Relaxed structures: Fm-3m ScS(100) on Fm-3m MgO(100)

5 cells of ScS(100) on 8 of MgO(100), with [031] along [001]; the film is strained by +1.7% and +1.7% in the plane and −0.3% along its normal. The learned potential PET-MAD placed the film on the substrate, for up to three pairs of terminations. DFT then relaxed up to 6 Å on each side of the interface, with the rest of the substrate held and the rest of the film rigid, and the same atoms of each slab alone.

The strained slab of Fm-3m ScS(100) alone (25 S and 25 Sc atoms), relaxed in r2SCAN+rVV10:
50
Lattice="5.9181 5.9181 0 -5.9181 5.9181 0 0 0 24" pbc="T T F"
S -0.883 3.254 6.675
S -4.434 4.438 6.675
S 3.852 5.622 6.675
S 0.301 6.805 6.675
S -3.25 7.989 6.675
Sc 0.3 0.887 6.993
Sc 1.484 4.438 6.993
Sc -2.067 5.621 6.993
Sc 2.668 7.989 6.993
Sc -0.883 9.172 6.993
Sc -0.882 3.255 9.334
Sc -4.433 4.439 9.334
Sc 3.852 5.622 9.334
Sc 0.302 6.806 9.334
Sc -3.249 7.99 9.334
S 0.302 0.888 9.454
S 1.485 4.439 9.454
S -2.066 5.623 9.454
S 2.669 7.99 9.454
S -0.882 9.174 9.454
Sc 0.302 0.891 12.002
S -0.881 3.258 12.002
S -4.432 4.442 12.002
Sc 1.486 4.442 12.002
Sc -2.065 5.626 12.002
S 3.853 5.626 12.002
S 0.302 6.809 12.002
S -3.249 7.993 12.002
Sc 2.669 7.993 12.002
Sc -0.882 9.177 12.002
S 0.301 0.887 14.536
S 1.485 4.438 14.536
S -2.066 5.622 14.536
S 2.669 7.989 14.536
S -0.882 9.173 14.536
Sc -0.88 3.256 14.609
Sc -4.431 4.44 14.609
Sc 3.855 5.624 14.609
Sc 0.304 6.807 14.609
Sc -3.247 7.991 14.609
Sc 0.301 0.887 16.993
Sc 1.485 4.438 16.993
Sc -2.066 5.622 16.993
Sc 2.669 7.989 16.993
Sc -0.882 9.173 16.993
S -0.882 3.255 17.277
S -4.433 4.438 17.277
S 3.853 5.622 17.277
S 0.302 6.806 17.277
S -3.249 7.989 17.277
